Relaxed structures: Pt3Mg on amorphous HfO2

The learned potential PET-MAD made the oxide and the electrode by melting and quenching. DFT then relaxed the atoms toward forces of 0.1 eV/Å.

A periodic stack of oxide and electrode (Hf42Mg18O84Pt53), relaxed in r2SCAN:
197
Lattice="10.5 0 0 0 10.5 0 0 0 26.3662" pbc="T T T"
O 8.769 3.084 0.188
Hf 3.78 5.729 0.28
Hf 5.311 0.118 0.393
O 1.115 2.173 0.87
O 6.875 9.158 0.896
Hf 6.761 7.025 1.073
O 0.012 7.737 1.161
O 0.518 4.699 1.539
O 8.889 0.737 1.583
O 3.271 4.245 1.708
O 5.345 5.737 1.673
O 2.938 6.856 1.751
O 4.454 9.439 1.778
O 1.725 9.839 1.813
Hf 10.239 9.636 1.964
O 5.917 1.1 2.116
O 8.406 6.428 2.287
Hf 1.764 3.231 2.544
Hf 10.373 6.247 2.581
Hf 2.984 8.633 2.839
O 6.402 7.667 2.994
Hf 6.689 9.64 2.963
O 8.739 8.909 3.221
Hf 8.918 1.863 3.33
Hf 4.085 5.355 3.315
O 2.77 1.682 3.436
O 0.042 3.086 3.611
O 5.243 3.688 3.641
O 1.03 7.612 3.626
O 10.393 0.315 3.66
Hf 4.77 1.703 3.651
O 2.278 4.621 4.089
O 7.652 0.606 4.198
O 7.838 3.374 4.188
O 4.016 7.228 4.202
O 5.062 10.254 4.21
Hf 7.946 7.109 4.325
O 9.54 5.644 4.391
O 2.319 9.566 4.673
Hf 1.306 0.881 5.061
O 7.092 8.88 5.128
O 6.486 6.069 5.318
Hf 9.523 3.864 5.449
Hf 8.978 10.006 5.431
O 9.727 1.753 5.503
Hf 6.269 3.902 5.49
O 5.534 1.921 5.589
O 9.537 8.003 5.571
Hf 1.113 8.126 5.567
O 4.347 4.869 5.68
O 2.23 2.378 5.966
Hf 4.521 6.974 6.141
Hf 5.91 10.297 6.058
Hf 2.445 4.291 6.207
O 0.438 9.991 6.271
O 2.464 6.792 6.357
O 0.479 4.568 6.641
O 7.949 4.093 6.687
O 4.791 8.843 6.713
O 7.741 0.01 6.947
Mg 7.614 4.757 8.494
Mg 0.412 4.464 8.567
Mg 7.832 10.077 8.79
Pt 5.445 2.552 8.894
Pt 2.983 3.562 8.86
Pt 5.011 5.23 8.927
Pt 4.092 7.587 9.41
Pt 3.482 0.969 9.613
Pt 6.959 7.387 9.604
Pt 1.068 2.029 9.847
Pt 9.595 8.36 9.772
Pt 1.397 9.823 9.919
Pt 5.505 9.726 10.04
Pt 9.395 5.869 10.081
Pt 1.497 7.172 10.068
Pt 9.153 3.089 10.157
Pt 9.55 0.488 10.533
Pt 7.075 1.339 10.728
Pt 6.485 3.926 10.83
Pt 1.317 4.426 11.029
Mg 3.814 3.201 11.417
Pt 3.436 5.854 11.5
Mg 7.831 8.743 11.727
Pt 5.304 7.711 11.755
Mg 2.921 8.856 11.796
Pt 4.86 0.859 12.049
Pt 7.485 5.954 12.006
Pt 2.193 0.946 12.064
Pt 10.486 8.975 12.215
Mg 9.527 4.381 12.398
Pt 1.045 6.537 12.694
Pt 8.45 0.487 12.968
Pt 6.77 2.506 13.196
Pt 5.242 4.769 13.253
Pt 1.019 2.923 13.392
Pt 9.176 7.159 13.691
Pt 3.674 7.34 13.886
Mg 5.916 9.961 13.905
Pt 0.43 0.285 13.986
Mg 2.698 4.768 13.982
Pt 3.794 2.281 14.06
Pt 6.528 7.415 14.057
Pt 3.209 10.068 14.288
Pt 7.833 4.794 14.441
Mg 9.256 2.502 14.665
Pt 0.123 5.182 14.888
Mg 1.132 8.28 14.924
Pt 8.816 9.404 15.038
Pt 5.806 3.208 15.516
Mg 5.062 6.01 15.745
Pt 7.247 0.955 15.763
Pt 1.777 1.55 15.784
Pt 2.366 6.128 16.22
Pt 7.92 6.775 16.353
Pt 3.929 8.44 16.351
Pt 6.432 8.97 16.376
Mg 4.438 0.838 16.473
Pt 8.92 4.368 16.92
Pt 1.108 3.84 17.03
Pt 9.684 1.88 17.074
Pt 3.802 3.867 17.126
Pt 9.998 8.189 17.096
Pt 6.321 4.853 17.62
Mg 8.454 10.102 17.762
Mg 7.178 2.434 17.9
Pt 1.962 8.164 17.924
Pt 0.707 10.392 17.915
Mg 0.266 5.987 18.145
Pt 2.369 1.855 18.304
Mg 3.665 6.165 18.734
Mg 6.469 7.392 18.69
O 5.921 1.766 19.311
Hf 4.423 3.102 19.572
O 8.384 0.081 19.673
O 6.093 8.975 19.935
O 0.201 5.32 20.008
O 3.072 4.731 20.144
O 7.664 6.757 20.233
Hf 1.292 3.566 20.253
O 4.955 6.707 20.267
Hf 10.265 0.124 20.413
Hf 6.58 0.292 20.517
O 10.412 2.13 20.726
O 3.004 2.133 20.755
O 1.683 10.084 21.051
O 5.44 4.067 21.174
Hf 9.279 6.086 21.18
O 10.006 8.507 21.246
Hf 6.41 7.738 21.517
O 8.719 4.211 21.768
Hf 4.098 5.617 21.765
O 7.397 1.638 21.862
O 5.065 0.5 21.993
Hf 1.435 8.274 22.019
Hf 3.114 0.55 22.138
O 2.328 6.473 22.154
O 1.087 3.679 22.314
O 7.174 9.531 22.297
Hf 6.914 3.496 22.353
O 9.816 0.404 22.477
Hf 9.904 2.47 22.839
O 10.442 6.349 22.847
O 8.047 7.117 22.766
O 3.187 9.078 22.795
O 5.051 7.09 22.93
Hf 9.081 9.015 23.219
O 3.5 4.41 23.309
Hf 6.578 0.668 23.686
Hf 1.496 5.205 23.7
O 0.638 8.828 23.707
O 5.579 2.547 23.775
O 2.625 1.35 23.904
O 7.132 4.782 23.878
O 8.123 2.366 24.05
O 10.002 4.164 24.196
Hf 8.843 5.992 24.414
Hf 4.061 8.232 24.49
O 8.192 10.26 24.543
Hf 3.802 2.947 24.722
O 5.264 9.901 24.745
O 0.129 1.794 24.894
O 2.612 6.741 24.995
O 9.22 7.886 24.971
O 2.149 4.016 25.396
Hf 6.989 3.646 25.539
O 0.27 5.928 25.477
Hf 0.741 7.961 25.646
O 2.511 9.262 25.556
Hf 1.777 0.655 25.874
Hf 8.898 1.063 25.913
O 6.731 1.428 25.874
O 5.012 4.095 25.89
O 5.099 7.192 25.941
Hf 0.189 3.748 26.133
O 7.71 5.598 26.124
O 10.466 10.061 26.235
O 3.705 1.374 26.252

A periodic stack of oxide and electrode (Hf42Mg18O84Pt53), relaxed in r2SCAN:
197
Lattice="10.5 0 0 0 10.5 0 0 0 25.6563" pbc="T T T"
Hf 4.83 3.413 0.138
O 9.087 8.201 0.212
O 6.469 9.179 0.159
O 0.618 1.17 0.283
Hf 7.157 0.621 0.39
O 3.832 1.61 0.506
O 6.563 2.538 0.839
Hf 2.417 7.656 0.773
O 0.978 5.959 0.874
O 3.644 9.466 0.922
O 3.97 4.178 1.633
O 6.766 7.045 1.605
O 4.033 7.029 1.733
O 8.482 1.021 1.875
O 9.581 3.476 1.962
Hf 5.405 8.587 1.968
O 5.898 0.134 2.076
Hf 9.767 8.278 2.077
Hf 0.129 1.497 2.29
Hf 3.925 0.718 2.386
O 1.308 8.104 2.357
O 1.956 0.47 2.591
O 6.413 4.771 2.618
Hf 0.407 4.879 2.596
O 9.398 6.367 2.577
Hf 7.711 3.162 2.782
O 1.41 3.064 2.95
Hf 4.528 5.488 3.011
O 10.207 10.027 3.015
O 8.017 8.637 3.068
Hf 7.56 6.439 3.507
O 3.993 9.478 3.503
O 2.414 5.438 3.591
O 5.594 7.266 3.816
Hf 8.134 0.051 3.863
O 6.916 1.815 4.042
Hf 1.753 9.368 4.033
O 9.567 1.729 4.098
O 3.921 1.889 4.059
O 8.199 4.567 4.193
Hf 2.575 3.466 4.577
O 0.233 5.024 4.631
O 4.525 4.377 4.711
O 0.36 8.016 4.828
O 6.374 9.908 4.866
O 2.883 7.948 5.175
Hf 5.379 1.185 5.336
O 8.311 6.976 5.345
Hf 1.609 6.365 5.416
Hf 4.863 8.516 5.436
O 1.3 0.012 5.569
O 9.053 10.16 5.634
Hf 10.281 1.401 6.04
O 1.495 2.572 5.975
Hf 9.026 5.039 6.022
O 4.067 10.358 6.133
O 2.655 4.85 6.316
O 9.16 3.075 6.403
Hf 9.499 8.312 6.363
O 5.035 6.733 6.46
O 5.619 2.651 6.563
Hf 5.002 4.697 6.706
O 7.061 4.836 6.729
O 0.102 6.357 6.813
Mg 2.407 10.47 7.246
Mg 7.457 2.894 7.367
Mg 1.863 3.547 7.731
Pt 5.517 9.881 7.965
Mg 5.558 7.346 8.223
Pt 7.899 8.802 8.502
Pt 7.93 5.893 8.557
Pt 10.241 1.263 8.741
Mg 0.146 6.274 8.778
Pt 0.17 9.132 8.76
Pt 7.512 0.913 9.12
Pt 4.143 4.04 9.227
Pt 2.421 1.564 9.446
Pt 9.565 3.849 9.499
Pt 3.166 9.265 9.483
Pt 6.764 3.635 9.681
Pt 3.401 6.611 9.697
Pt 4.97 1.314 9.924
Pt 1.625 4.626 10.181
Mg 5.959 9.179 10.401
Pt 5.995 6.211 10.509
Pt 8.847 7.25 10.55
Pt 1.226 7.685 10.752
Mg 9.006 9.977 10.786
Pt 1.193 10.351 11.146
Pt 8.396 2.183 11.325
Pt 0.591 2.466 11.305
Mg 8.108 4.833 11.639
Pt 3.868 5.063 11.824
Pt 3.189 2.433 11.922
Mg 3.875 10.429 11.949
Pt 4.324 7.795 11.986
Pt 5.853 2.808 12.141
Pt 10.434 5.804 12.143
Pt 6.761 0.278 12.352
Pt 7.076 8.004 12.5
Pt 9.823 8.409 12.823
Pt 9.814 0.71 13.026
Pt 2.083 8.741 13.11
Pt 6.148 5.54 13.188
Pt 1.803 4.442 13.299
Pt 9.784 3.424 13.492
Mg 1.76 1.514 13.952
Pt 4.251 3.689 14.139
Pt 5.235 9.132 14.078
Mg 3.631 6.436 14.191
Mg 7.183 3.405 14.329
Mg 5.314 1.209 14.393
Mg 8.374 6.302 14.386
Mg 0.766 6.876 14.443
Mg 7.989 9.633 14.448
Pt 0.445 9.849 14.955
Pt 2.876 8.792 15.601
Pt 0.82 4.414 15.79
Pt 10.398 1.868 15.866
Pt 8.82 4.071 16.236
Pt 7.727 1.632 16.294
Pt 2.64 2.661 16.308
Pt 5.043 7.433 16.259
Pt 3.868 0.435 16.489
Pt 5.366 2.754 16.491
Pt 3.962 4.998 16.47
Pt 6.526 5.257 16.522
Pt 6.208 9.895 16.503
Pt 7.628 7.686 16.61
Pt 2.008 6.586 16.734
Pt 9.877 6.48 16.774
Pt 9.024 9.915 16.78
Pt 0.725 8.744 17.308
Mg 1.048 4.657 18.485
O 8.715 2.737 18.728
Mg 5.599 6.682 18.671
Hf 8.109 4.846 18.854
O 6.416 10.327 18.887
Hf 2.965 1.742 18.975
O 4.833 2.49 19.033
Hf 6.942 1.778 19.182
O 1.285 2.834 19.162
O 4.518 5.339 19.638
O 4.499 7.976 19.688
O 7.245 6.523 19.774
O 3.244 0.056 19.888
O 0.149 0.438 19.881
O 6.818 3.781 19.942
O 9.869 4.704 19.884
O 1.699 5.761 19.964
Hf 10.108 2.31 20.164
Hf 5.046 9.846 20.185
O 9.536 7.632 20.477
Hf 3.344 6.644 20.642
Hf 4.928 3.723 20.729
O 8.267 1.516 20.888
O 5.728 1.218 21.028
Hf 0.002 9.369 20.98
O 3.172 2.659 21.055
Hf 0.128 6.098 21.203
O 1.55 7.946 21.303
Hf 7.636 7.46 21.53
O 6.034 9.002 21.821
O 3.671 4.984 21.966
O 8.757 9.373 22.016
O 0.348 2.58 22.105
O 8.731 5.744 22.128
Hf 7.048 1.56 22.481
O 6.079 3.336 22.54
O 6.227 6.079 22.518
O 3.814 7.518 22.496
Hf 2.258 3.388 22.659
O 1.099 5.13 22.747
O 0.592 9.928 22.893
Hf 7.54 4.641 23.327
Hf 2.061 8.33 23.283
O 8.436 2.804 23.473
O 0.067 7.395 23.469
Hf 4.447 5.852 23.666
O 7.587 8.124 23.707
O 2.007 1.725 23.842
Hf 5.472 9.141 23.768
O 3.51 9.783 23.795
Hf 9.429 9.088 23.972
O 6.186 0.577 24.076
Hf 10.332 1.958 24.067
O 3.609 3.987 24.275
Hf 0.283 5.642 24.628
O 2.514 6.7 24.565
O 8.849 0.444 24.659
O 0.268 3.693 24.781
O 8.679 5.613 24.827
O 5.219 7.398 24.782
O 6.066 4.976 24.902
O 1.389 9.04 25.236
Hf 2.432 0.376 25.261
Hf 7.222 6.996 25.383

A periodic stack of oxide and electrode (Hf42Mg18O84Pt53), relaxed in r2SCAN:
197
Lattice="10.5 0 0 0 10.5 0 0 0 25.2636" pbc="T T T"
Hf 0.8 4.662 0.232
Hf 4.207 3.65 0.321
Hf 5.728 9.441 0.561
O 9.838 3.465 1.033
O 6.92 5.509 0.972
O 9.551 6.058 1.01
O 1.808 8.806 0.995
O 1.659 6.279 1.232
Hf 9.431 1.407 1.427
O 7.108 8.01 1.454
O 4.271 5.406 1.612
O 9.675 9.449 1.561
O 2.846 0.45 1.729
O 2.161 3.78 1.683
Hf 0.177 7.723 1.831
O 7.623 2.573 1.898
O 4.712 2.549 1.963
Hf 8.345 4.512 2.017
O 4.586 8.471 2.127
O 6.452 10.427 2.215
Hf 5.6 6.663 2.28
O 0.54 1.615 2.623
Hf 2.66 2.145 2.907
Hf 8.11 9.273 2.877
Hf 2.626 5.526 3.023
Hf 6.077 1.675 3.143
Hf 3.016 9.378 3.092
O 8.749 0.662 3.298
O 1.719 7.491 3.408
O 6.758 5.577 3.526
O 9.482 7.717 3.48
O 9.182 4.971 3.736
O 4.136 0.872 3.875
O 3.647 3.823 3.987
O 4.282 6.421 3.978
O 1.258 9.867 4.028
Hf 10.471 0.95 4.535
O 6.535 3.132 4.471
O 1.359 4.849 4.488
O 7.267 8.411 4.511
O 1.72 2.068 4.743
Hf 8.029 6.539 4.878
O 3.972 9.105 4.922
Hf 5.356 4.689 5.011
Hf 0.525 8.222 5.181
O 6.498 0.763 5.258
O 9.343 2.501 5.437
O 9.528 9.757 5.427
Hf 10.095 4.515 5.548
O 9.884 6.616 5.796
Hf 4.607 0.349 5.921
Hf 2.52 3.599 5.851
O 6.145 6.408 5.921
Hf 4.106 7.322 6.028
Mg 7.579 9.68 6.062
O 8.166 4.766 6.197
O 3.72 5.198 6.237
O 2.122 7.68 6.236
Hf 7.472 2.635 6.336
O 3.928 2.231 6.357
O 0.857 3.773 6.947
O 5.947 3.908 6.874
Pt 0.151 10.2 7.188
Mg 6.727 5.593 7.727
Mg 2.219 8.824 7.895
Pt 5.197 8.908 7.885
Mg 4.717 2.982 8.064
Pt 6.528 0.761 8.355
Pt 7.63 8.757 8.482
Mg 0.339 2.725 8.556
Pt 3.8 0.449 8.74
Pt 4.013 6.721 8.732
Pt 8.08 2.904 9.053
Pt 9.036 0.515 9.172
Pt 1.218 0.329 9.497
Pt 10.062 8.55 9.464
Pt 8.312 6.461 9.634
Pt 2.72 2.618 9.887
Pt 1.891 5.115 10.135
Pt 1.869 7.691 10.226
Pt 4.511 4.651 10.333
Pt 5.52 2.154 10.44
Pt 9.836 4.447 10.404
Pt 4.322 8.679 10.486
Pt 7.169 4.437 10.996
Pt 5.974 6.783 10.999
Pt 7.989 8.61 11.263
Mg 3.541 0.405 11.44
Mg 10.107 6.804 11.579
Mg 9.05 2.231 11.693
Pt 9.958 10.313 11.684
Pt 6.107 10.411 11.679
Pt 1.406 1.562 12.05
Mg 3.365 6.459 12.188
Pt 3.806 2.929 12.391
Mg 1.183 4.139 12.477
Mg 1.445 8.826 12.562
Pt 6.671 2.454 12.849
Pt 9.05 4.652 13.077
Pt 5.47 4.999 13.073
Pt 4.481 8.797 13.137
Mg 7.042 7.218 13.33
Pt 9.425 8.534 13.636
Mg 7.812 0.115 13.693
Pt 0.691 6.302 13.934
Mg 4.915 0.841 13.97
Pt 10.372 1.035 14.083
Pt 2.462 10.498 14.169
Pt 2.295 2.608 14.504
Pt 3.02 5.194 14.589
Pt 2.596 7.845 14.801
Pt 8.33 2.621 14.899
Pt 4.86 3.245 15.045
Pt 8.839 6.446 15.182
Pt 5.085 6.875 15.153
Pt 0.115 3.92 15.251
Pt 6.79 4.894 15.367
Pt 7.03 8.618 15.675
Pt 4.524 9.394 15.92
Pt 9.183 10.239 16.024
Pt 6.456 0.692 16.104
Pt 0.164 8.139 16.077
Pt 3.763 1.326 16.537
Pt 0.843 1.696 16.676
Pt 1.947 9.841 16.827
Pt 1.02 5.67 16.86
Pt 8.605 4.507 17.133
Mg 2.918 3.783 17.16
Pt 8.534 1.862 17.353
Mg 3.075 7.516 17.418
Mg 5.966 3.182 17.533
Mg 8.257 7.216 17.547
O 4.527 4.51 18.453
O 1.501 6.91 18.737
O 4.341 7.857 18.858
O 6.935 6.569 19.025
O 9.11 8.393 18.985
Hf 0.628 8.808 18.977
O 2.191 3.216 19.218
O 10.01 4.085 19.335
Hf 0.179 1.965 19.38
O 8.705 1.518 19.479
O 5.922 2.556 19.472
Hf 1.283 5.064 19.565
Hf 4.977 6.142 19.631
Hf 8.075 4.723 19.753
O 0.505 0.07 19.997
O 6.554 9.981 20.041
Hf 4.054 3.173 20.167
O 2.5 9.146 20.247
Hf 4.452 9.514 20.247
Hf 7.595 8.157 20.271
O 3.22 5.255 20.58
O 4.032 1.12 20.669
Hf 7.105 1.448 20.661
O 8.749 6.226 20.788
O 5.974 4.923 20.995
O 5.56 7.743 21.042
O 7.99 3.378 21.231
O 0.386 2.454 21.291
O 0.368 8.13 21.333
O 0.761 5.403 21.497
Hf 1.38 9.756 21.837
O 8.295 8.295 22.084
O 3.469 3.261 22.164
O 5.917 2.317 22.347
O 4.354 9.696 22.302
Hf 9.921 6.735 22.429
O 7.463 0.439 22.544
Hf 2.407 4.974 22.632
O 10.138 0.06 22.709
Hf 6.901 4.334 22.747
Hf 4.056 1.315 22.822
O 3.374 6.824 22.891
O 2.067 0.886 22.986
Hf 5.122 7.798 23.033
Hf 10.432 2.107 23.114
O 8.56 5.45 23.471
O 6.172 6.146 23.567
Hf 8.634 9.622 23.587
O 8.572 2.741 23.698
O 1 3.659 23.777
O 1.83 9.025 23.779
O 0.919 6.23 23.922
Hf 6.941 1.665 24.131
O 6.778 8.569 24.249
O 9.429 7.885 24.308
O 5.29 0.463 24.54
O 5.927 3.491 24.517
O 3.004 5.003 24.64
O 3.307 2.012 24.786
Hf 2.456 7.361 24.774
Hf 7.787 6.742 24.857
O 4.311 8.247 24.902
Hf 2.033 0.205 25.089
O 0.315 1.099 25.128
O 8.072 0.366 25.223

A periodic stack of oxide and electrode (Hf42Mg18O84Pt53), relaxed in r2SCAN:
197
Lattice="10.5 0 0 0 10.5 0 0 0 25.6716" pbc="T T T"
Hf 5.441 4.612 0.006
O 9.541 0.448 0.072
O 8.971 8.409 0.057
Hf 2.953 7.391 0.212
O 4.728 0.714 0.302
Hf 3.105 2.291 0.629
Hf 7.264 7.343 0.662
O 1.223 1.459 0.825
O 4.106 5.891 1.025
O 8.995 6.095 1.025
O 7.155 10.429 1.042
O 8.884 3.019 1.175
O 2.972 9.226 1.248
O 1.31 6.484 1.254
Hf 6.963 2.022 1.63
O 5.068 3.129 1.653
O 6.66 5.518 1.723
O 5.514 8.007 1.677
O 0.549 9.602 1.844
Hf 4.947 9.98 1.844
Hf 9.065 9.77 2.019
O 2.587 3.777 2.118
O 3.268 1.209 2.447
Hf 8.653 4.681 2.38
O 7.961 8.116 2.534
O 8.537 0.953 2.92
Hf 5.114 6.212 2.874
Hf 1.618 5.539 2.993
O 5.798 0.941 3.051
O 0.018 4.093 3.097
Hf 2.007 10.253 3.106
O 7.349 3.31 3.156
Hf 3.94 3.049 3.493
O 3.227 6.715 3.472
O 4.077 9.611 3.706
O 0.906 1.092 4.143
O 9.458 9.356 4.141
O 5.273 4.513 4.164
O 8.178 5.605 4.236
O 0.303 6.415 4.216
O 5.674 7.396 4.448
Hf 7.64 7.975 4.48
Hf 0.552 2.954 4.644
O 2.397 4.119 4.657
O 1.843 8.957 4.76
Hf 8.562 0.724 4.928
Hf 5.234 0.389 5.015
O 3.912 1.819 5.03
O 7.036 9.78 5.035
O 9.123 2.706 5.105
Hf 7.08 3.811 5.13
Hf 3.69 8.017 5.142
O 6.781 1.787 5.516
Hf 9.674 5.772 5.83
Hf 0.104 8.77 5.806
O 8.848 7.629 6.037
O 0.485 4.264 6.278
O 3.479 6.442 6.263
O 4.41 9.503 6.305
O 9.63 10.442 6.497
O 8.037 4.771 6.628
O 0.755 6.97 6.663
Hf 2.401 4.928 6.757
Pt 5.604 2.475 7.362
Pt 3.113 2.605 8.129
Mg 4.041 10.167 8.091
Mg 9.257 0.077 8.427
Pt 1.439 0.227 8.395
Pt 1.047 8.052 8.423
Mg 7.551 4.555 8.491
Pt 4.739 4.632 8.639
Pt 6.56 0.517 8.874
Pt 0.577 2.684 8.98
Pt 1.057 5.503 9.081
Pt 3.501 6.788 9.516
Pt 9.18 6.835 9.537
Pt 8.389 2.253 9.818
Pt 6.448 6.665 9.797
Mg 5.245 2.497 10.128
Pt 7.816 9.02 10.185
Pt 2.572 9.11 10.244
Pt 5.18 9.133 10.323
Pt 2.594 1.35 10.437
Mg 2.553 4.028 10.491
Pt 9.686 4.402 10.541
Pt 10.398 9.076 10.677
Mg 0.004 1.543 11.308
Pt 7.164 4.307 11.303
Pt 4.75 5.273 11.266
Pt 6.826 0.699 11.497
Mg 1.273 6.712 11.518
Mg 8.314 6.798 11.944
Pt 4.28 0.596 12.309
Pt 3.726 7.748 12.365
Pt 1.714 10.195 12.459
Pt 2.337 2.509 12.747
Pt 6.35 8.684 12.735
Pt 8.44 2.468 12.862
Pt 0.234 4.223 12.943
Mg 5.326 3.314 13.108
Pt 2.885 5.084 13.062
Mg 8.629 10.122 13.081
Pt 0.01 8.31 13.276
Pt 5.669 6.209 13.645
Pt 8.116 4.997 13.94
Pt 0.125 1.204 13.994
Pt 6.233 0.872 14.085
Pt 8.091 7.672 14.446
Mg 4.592 9.071 14.694
Mg 3.328 1.296 14.778
Mg 0.099 6.115 14.843
Pt 3.139 6.861 14.982
Pt 1.829 9.292 15
Pt 1.804 3.73 15.123
Pt 6.892 3.154 15.41
Pt 9.702 3.274 15.413
Pt 4.534 4.4 15.52
Pt 9.668 9.646 15.606
Pt 6.996 9.561 15.963
Mg 6.05 6.632 16.243
Mg 8.44 1.288 16.503
Pt 0.961 0.982 16.576
Pt 5.546 1.241 16.641
Pt 8.121 5.045 16.707
Pt 8.621 7.614 17.012
Pt 3.346 10.356 16.964
Pt 3.288 2.589 17.056
Pt 2.598 5.36 17.2
Mg 1.049 8.192 17.161
Pt 3.766 7.752 17.297
Pt 10.468 5.758 17.549
Pt 0.86 3.312 17.818
Mg 5.768 9.323 18.234
Mg 6.019 3.999 18.271
O 8.79 1.397 18.381
O 0.453 9.024 18.826
Hf 10.46 0.415 19.066
O 5.441 2.293 19.288
O 4.317 8.206 19.389
O 7.602 3.683 19.613
O 5.69 5.535 19.62
Hf 7.335 1.667 19.725
Hf 10.278 7.394 19.849
Hf 3.819 6.204 19.919
O 8.229 7.575 19.9
O 6.253 10.07 20.02
O 3.125 4.209 20.216
O 3.266 0.683 20.315
Hf 1 4.332 20.316
O 1.663 6.484 20.33
O 8.86 10.463 20.378
Hf 7.571 5.497 20.577
O 9.699 5.484 20.693
Hf 4.111 2.511 20.835
O 0.719 0.754 20.899
Hf 4.245 9.545 20.93
Hf 7.525 8.959 21.271
O 10.314 3.084 21.462
O 0.122 8.224 21.545
O 7.664 1.755 21.679
O 3.878 6.798 21.824
O 6.949 6.994 21.937
Hf 9.597 1.109 22.097
O 2.6 9.109 22.067
O 5.353 3.24 22.159
O 2.576 2.646 22.289
O 1.35 4.994 22.313
Hf 2.188 0.647 22.408
O 4.34 0.684 22.423
O 7.796 4.514 22.402
O 5.644 9.045 22.362
Hf 1.58 7.216 22.465
O 8.553 9.822 22.825
Hf 9.764 4.585 22.861
Hf 6.896 2.768 23.293
O 10.116 6.576 23.351
Hf 5.5 7.087 23.373
O 0.463 0.615 23.585
O 9.093 2.486 23.715
Hf 2.819 4.249 23.657
O 4.551 5.376 23.921
O 6.574 0.834 24.017
Hf 4.802 10.234 24.134
O 2.778 0.318 24.444
O 2.094 6.13 24.39
O 4.077 8.238 24.432
Hf 7.976 10.038 24.722
O 6.662 6.121 24.846
O 6.504 8.671 24.768
O 4.164 3.198 24.852
O 10.073 4.581 24.878
O 1.188 8.299 24.872
O 1.692 3.267 24.974
O 6.819 3.163 25.34
Hf 10.43 6.607 25.327
Hf 10.239 2.587 25.453
Hf 1.077 10.207 25.459
